Relaxed structures: I4/mmm TiAl3(101) on Fm-3m Co2MnSi(211)

2 cells of TiAl3(101) on 1 of Co2MnSi(211), with [010] along [01-1]; the film is strained by +3.3% and +3.1% in the plane and −1.6% along its normal. The learned potential PET-MAD placed the film on the substrate, for up to three pairs of terminations. DFT then relaxed up to 6 Å on each side of the interface, with the rest of the substrate held and the rest of the film rigid, and the same atoms of each slab alone.

The slab of Fm-3m Co2MnSi(211) alone (22 Co, 11 Mn and 11 Si atoms), relaxed in r2SCAN+rVV10:
44
Lattice="3.9407 0 0 0 9.6527 0 0 0 25.6" pbc="T T F"
Co 0 0.804 7.112
Mn 0 3.218 7.112
Co 0 5.631 7.112
Si 0 8.044 7.112
Mn 1.97 0 8.25
Co 1.97 2.413 8.25
Si 1.97 4.826 8.25
Co 1.97 7.239 8.25
Si 0 1.609 9.387
Co 0 4.022 9.387
Mn 0 6.435 9.387
Co 0 8.848 9.387
Co 1.97 0.804 10.525
Mn 1.97 3.218 10.525
Co 1.97 5.631 10.525
Si 1.97 8.044 10.525
Mn 0 0 11.662
Co 0 2.413 11.662
Si 0 4.826 11.662
Co 0 7.239 11.662
Si 1.97 1.609 12.8
Co 1.97 4.022 12.8
Mn 1.97 6.435 12.8
Co 1.97 8.848 12.8
Co 0 0.795 13.946
Mn 0 3.2 13.918
Co 0 5.625 13.919
Si 0 8.043 13.936
Mn 1.97 0.001 15.092
Co 1.97 2.417 15.09
Si 1.97 4.836 15.075
Co 1.97 7.236 15.063
Si 0 1.599 16.231
Co 0 4.005 16.154
Mn 0 6.428 16.193
Co 0 8.843 16.23
Si 1.97 8.038 17.342
Co 1.97 0.797 17.383
Mn 1.97 3.225 17.394
Co 1.97 5.68 17.422
Si 0 4.765 18.291
Co 0 7.108 18.45
Co 0 2.418 18.492
Mn 0 9.598 18.542

The strained slab of I4/mmm TiAl3(101) alone (24 Al and 8 Ti atoms), relaxed in r2SCAN+rVV10:
32
Lattice="3.9407 0 0 0 9.6527 0 0 0 25.6" pbc="T T F"
Al 1.987 1.555 6.513
Al 0.016 6.382 6.515
Ti 0.017 3.428 7.232
Ti 1.987 8.256 7.232
Al 0.016 0.615 8.039
Al 1.987 5.441 8.038
Al 1.987 2.741 8.969
Al 0.016 7.568 8.97
Al 0.016 4.694 9.786
Al 1.987 9.521 9.786
Ti 0.017 1.893 10.653
Ti 1.987 6.719 10.653
Al 1.987 3.918 11.525
Al 0.016 8.745 11.525
Al 1.987 1.112 12.367
Al 0.017 5.939 12.367
Al 0.016 3.123 13.214
Al 1.986 7.95 13.214
Ti 0.016 0.312 14.084
Ti 1.987 5.138 14.084
Al 1.986 2.356 14.931
Al 0.015 7.183 14.931
Al 0.016 4.347 15.774
Al 1.986 9.173 15.774
Al 0.014 1.536 16.571
Al 1.984 6.362 16.571
Ti 1.986 3.599 17.535
Ti 0.016 8.425 17.535
Al 1.985 0.693 18.332
Al 0.014 5.52 18.332
Al 0.016 2.359 19.049
Al 1.987 7.185 19.049

The interface (24 Al, 22 Co, 11 Mn, 11 Si and 8 Ti atoms), relaxed in r2SCAN+rVV10:
76
Lattice="3.9407 0 0 0 9.6527 0 0 0 38.4" pbc="T T F"
Co 0 0.804 6.596
Mn 0 3.218 6.596
Co 0 5.631 6.596
Si 0 8.044 6.596
Mn 1.97 0 7.733
Co 1.97 2.413 7.733
Si 1.97 4.826 7.733
Co 1.97 7.239 7.733
Si 0 1.609 8.871
Co 0 4.022 8.871
Mn 0 6.435 8.871
Co 0 8.848 8.871
Co 1.97 0.804 10.008
Mn 1.97 3.218 10.008
Co 1.97 5.631 10.008
Si 1.97 8.044 10.008
Mn 0 0 11.146
Co 0 2.413 11.146
Si 0 4.826 11.146
Co 0 7.239 11.146
Si 1.97 1.609 12.284
Co 1.97 4.022 12.284
Mn 1.97 6.435 12.284
Co 1.97 8.848 12.284
Co 0.005 0.803 13.427
Mn 0.014 3.211 13.421
Co 3.934 5.629 13.413
Si 3.921 8.05 13.417
Co 1.921 7.234 14.54
Mn 1.972 9.645 14.549
Co 2.003 2.414 14.573
Si 1.979 4.813 14.551
Si 0.068 1.605 15.713
Co 0.048 4.012 15.681
Mn 3.864 6.433 15.668
Co 3.925 8.844 15.722
Co 2.072 0.776 16.784
Co 1.86 5.64 16.805
Si 1.881 8.041 16.799
Mn 2.08 3.236 16.929
Si 3.82 4.787 17.887
Co 0.23 2.41 17.996
Co 3.606 7.112 17.968
Mn 0.21 9.565 18.079
Al 2.346 1.501 19.06
Al 1.495 6.484 19.11
Al 0.957 3.61 20.008
Al 3.107 8.38 20.076
Ti 3.17 5.584 20.841
Ti 0.796 0.751 20.937
Al 2.93 2.794 21.717
Al 1.076 7.604 21.761
Al 1.069 4.822 22.592
Al 2.899 9.64 22.63
Al 0.97 2.011 23.444
Al 3.012 6.812 23.452
Ti 2.979 4.02 24.321
Ti 0.992 8.84 24.329
Al 2.973 1.21 25.18
Al 1.002 6.037 25.18
Al 1.002 3.22 26.027
Al 2.973 8.046 26.027
Al 1.001 0.405 26.874
Al 2.972 5.231 26.874
Ti 2.972 2.461 27.731
Ti 1.002 7.288 27.731
Al 1 4.488 28.599
Al 2.97 9.314 28.599
Al 1.004 1.656 29.386
Al 2.974 6.482 29.386
Al 2.975 3.765 30.349
Al 1.005 8.591 30.349
Ti 2.973 0.95 31.116
Ti 1.002 5.777 31.116
Al 1.002 2.837 31.863
Al 2.972 7.663 31.863

The strained slab of I4/mmm TiAl3(101) alone (24 Al and 8 Ti atoms), relaxed in r2SCAN+rVV10:
32
Lattice="3.9407 0 0 0 9.6527 0 0 0 25.6" pbc="T T F"
Al 3.075 2.009 6.525
Al 1.104 6.835 6.524
Al 1.104 3.672 7.227
Al 3.075 8.499 7.227
Ti 1.104 0.787 8.022
Ti 3.075 5.613 8.021
Al 3.075 2.832 8.999
Al 1.104 7.658 9
Al 3.075 0.035 9.792
Al 1.105 4.861 9.792
Al 1.104 2.007 10.645
Al 3.075 6.834 10.645
Ti 3.075 4.04 11.507
Ti 1.105 8.867 11.507
Al 3.075 1.24 12.371
Al 1.105 6.067 12.371
Al 1.105 3.25 13.218
Al 3.075 8.076 13.218
Al 1.104 0.435 14.066
Al 3.074 5.261 14.066
Ti 3.075 2.492 14.922
Ti 1.104 7.318 14.922
Al 1.102 4.518 15.79
Al 3.073 9.345 15.79
Al 1.106 1.687 16.578
Al 3.077 6.513 16.578
Al 3.077 3.795 17.54
Al 1.107 8.622 17.54
Ti 3.075 0.981 18.307
Ti 1.105 5.807 18.307
Al 1.104 2.867 19.054
Al 3.075 7.693 19.054
